Relaxed structures: I-42m Cu2HgSiTe4(001) on P42/ncm AuBr(001)

1 cell of Cu2HgSiTe4(001) on 2 of AuBr(001), with [100] along [110]; the film is strained by −3.3% and −3.3% in the plane and +4.5% along its normal. The learned potential PET-MAD placed the film on the substrate, for up to three pairs of terminations. DFT then relaxed up to 6 Å on each side of the interface, with the rest of the substrate held and the rest of the film rigid, and the same atoms of each slab alone.

The interface (12 Au, 12 Br, 8 Cu, 4 Hg, 4 Si and 16 Te atoms), relaxed in r2SCAN+rVV10:
56
Lattice="4.1836 4.1836 0 -4.1836 4.1836 0 0 0 56" pbc="T T F"
Br 0.002 2.089 7.547
Br 0.002 6.273 7.547
Au -1.042 3.131 9.542
Au -3.136 5.225 9.54
Au 1.048 5.225 9.54
Au -1.042 7.314 9.542
Br -2.089 4.176 11.526
Br 2.095 4.176 11.526
Br 0 2.092 13.828
Br 0 6.276 13.828
Au -1.046 1.046 15.815
Au -3.138 3.138 15.815
Au 1.046 3.138 15.815
Au -1.046 5.23 15.815
Br -2.092 4.184 17.801
Br 2.092 4.184 17.801
Br -0.053 2.104 20.058
Br 0.041 6.234 20.058
Au 0.997 1.055 22.03
Au -1.032 7.259 22.029
Au -1.096 3.153 22.061
Au 1.065 5.165 22.06
Br 2.108 4.065 24.047
Br -2.162 4.229 24.047
Cu -0.041 8.324 26.06
Te -0.236 2.307 26.645
Te 0.17 5.975 26.644
Hg -2.125 6.23 28.247
Si 2.058 6.232 28.318
Te -2.143 3.99 29.941
Te 2.066 4.287 29.939
Cu -0.039 4.143 31.353
Cu -0.04 8.322 31.355
Te 0.138 2.046 32.777
Te -0.199 6.235 32.784
Si -2.125 6.228 34.433
Hg 2.065 6.225 34.433
Te 2.05 3.967 36.087
Te -2.127 4.302 36.084
Cu -0.04 4.138 37.514
Cu -0.039 8.327 37.512
Te -0.199 2.052 38.943
Te 0.138 6.23 38.936
Hg -2.118 6.225 40.592
Si 2.058 6.228 40.592
Te -2.134 3.967 42.246
Te 2.056 4.302 42.243
Cu -0.039 4.143 43.671
Cu -0.04 8.322 43.673
Te 0.099 2.063 45.094
Te -0.166 6.219 45.099
Si -2.127 6.225 46.699
Hg 2.059 6.225 46.873
Te 2.356 3.876 48.412
Te -2.414 4.39 48.414
Cu -0.029 4.14 48.473

The strained slab of I-42m Cu2HgSiTe4(001) alone (8 Cu, 4 Hg, 4 Si and 16 Te atoms), relaxed in r2SCAN+rVV10:
32
Lattice="4.1836 4.1836 0 -4.1836 4.1836 0 0 0 35.84" pbc="T T F"
Te -0.309 2.271 6.955
Te 0.15 6.272 7.032
Cu 3.317 4.224 7.992
Hg -2.252 6.067 8.574
Si 2.037 6.242 8.677
Te -2.126 3.974 10.373
Te 2.063 4.273 10.353
Cu -0.039 4.131 11.78
Cu -0.04 8.309 11.781
Te 0.138 2.034 13.204
Te -0.2 6.223 13.21
Si -2.126 6.215 14.86
Hg 2.065 6.213 14.86
Te 2.049 3.954 16.513
Te -2.128 4.289 16.511
Cu -0.041 4.126 17.94
Cu -0.039 8.314 17.939
Te -0.2 2.039 19.369
Te 0.138 6.217 19.362
Hg -2.119 6.213 21.018
Si 2.058 6.216 21.018
Te -2.134 3.954 22.672
Te 2.056 4.289 22.67
Cu -0.039 4.131 24.098
Cu -0.04 8.309 24.099
Te 0.098 2.05 25.521
Te -0.166 6.207 25.525
Si -2.127 6.213 27.125
Hg 2.059 6.213 27.299
Te 2.356 3.863 28.839
Te -2.414 4.378 28.84
Cu -0.029 4.127 28.899
